Relaxed structures from a DFT study of the aqueous cleavage of the Si-N bond of Si(OH)3-NH2 (a cluster model of silicon nitride) by water (helped by NH3); 3 further explicit waters

They can include metastable forms and fragments. Learned potentials proposed many of the starting structures.

The reactants' complex (16 H, 2 N, 7 O and 1 Si atoms, singlet), relaxed in B3LYP-D4 in a continuum of water:
26
pbc="F F F"
O -1.625 -0.378 0.111
Si -1.442 0.404 -1.263
O -1.173 2.032 -1.09
O -2.774 0.324 -2.264
N -0.097 -0.231 -2.169
O 0.863 2.413 0.774
N 1.583 -1.371 1.345
O 2.228 0.439 -0.727
O -0.625 -2.791 0.308
O -0.389 0.497 2.214
H -1.011 0.669 2.935
H -0.457 2.279 -0.462
H -3.618 0.611 -1.886
H 0.033 0.156 -3.105
H -0.059 -1.249 -2.242
H 1.929 1.229 -0.23
H 1.059 3.254 1.213
H 2.337 -1.845 1.849
H 0.91 -2.062 0.941
H 1.041 -0.757 1.98
H 1.433 0.2 -1.284
H 1.963 -0.772 0.574
H -1.06 -1.885 0.184
H -0.548 -3.162 -0.583
H -0.941 0.168 1.421
H 0.442 1.828 1.456

The products' complex (16 H, 2 N, 7 O and 1 Si atoms, singlet), relaxed in B3LYP-D4 in a continuum of water:
26
pbc="F F F"
O 0.546 -0.82 -0.757
Si 0.443 0.112 0.599
O -0.277 -0.729 1.808
O 1.944 0.553 1.031
N 0.628 3.358 -1.204
O -2.076 -2.598 0.986
N 3.774 -1.367 1.409
O -2.836 1.029 -0.963
O -0.445 1.462 0.321
O -2.025 -1.496 -1.527
H -0.307 -1.125 -1.143
H -0.949 -1.416 1.561
H 2.642 -0.179 1.177
H 1.218 4.001 -0.67
H -0.082 3.929 -1.67
H -2.18 -2.306 0.049
H -2.953 -2.488 1.384
H 3.36 -2.299 1.328
H 4.532 -1.324 0.722
H -0.025 2.195 -0.267
H -3.565 1.076 -0.325
H -2.021 1.24 -0.442
H 4.212 -1.319 2.332
H 1.217 2.962 -1.941
H -2.33 -1.851 -2.376
H -2.445 -0.602 -1.423

An intermediate (16 H, 2 N, 7 O and 1 Si atoms, singlet), relaxed in B3LYP-D4 in a continuum of water:
26
pbc="F F F"
O -1.872 -0.13 0.735
Si -0.273 -0.058 1.196
O 0.379 1.408 1.711
O 0.542 -1.476 1.6
N -0.979 -0.17 3.057
O -0.446 -1.829 -2.212
N 3.08 0.155 -0.581
O 0.349 0.039 -0.427
O -2.613 -0.039 -2.018
O -0.623 1.957 -2.063
H -0.827 2.74 -1.53
H 0.846 1.887 1.013
H 1.057 -1.848 0.87
H -0.232 -0.156 3.757
H -1.605 0.61 3.273
H -0.215 1.311 -1.427
H -1.513 -1.03 3.209
H 3.487 -0.729 -0.895
H 3.412 0.875 -1.227
H -0.578 -2.665 -1.741
H 1.354 0.086 -0.489
H 3.5 0.363 0.328
H -2.074 -0.095 -0.225
H -1.991 -0.771 -2.227
H -2.067 0.764 -2.163
H -0.097 -1.198 -1.526

An intermediate (16 H, 2 N, 7 O and 1 Si atoms, singlet), relaxed in B3LYP-D4 in a continuum of water:
26
pbc="F F F"
O -0.347 -0.477 -0.002
Si 0.753 0.177 0.998
O 0.414 1.64 1.78
O 2.039 -0.745 1.597
N -0.242 -0.616 2.587
O -1.65 -2.738 0.353
N 0.205 -0.742 -2.492
O 1.706 0.927 -0.292
O -2.217 1.209 -0.848
O 0.109 2.426 -1.969
H 0.254 0.2 -2.896
H 0.714 2.412 1.28
H 2.829 -0.696 1.041
H 0.186 -0.383 3.487
H -1.207 -0.28 2.618
H 0.736 1.941 -1.377
H -0.286 -1.636 2.529
H -0.006 -0.644 -1.389
H -0.537 -1.269 -2.963
H -0.98 -3.409 0.546
H 2.485 1.418 0.006
H 1.098 -1.217 -2.653
H -2.596 1.683 -0.093
H -1.558 0.565 -0.449
H -0.77 2.135 -1.646
H -1.132 -1.882 0.247
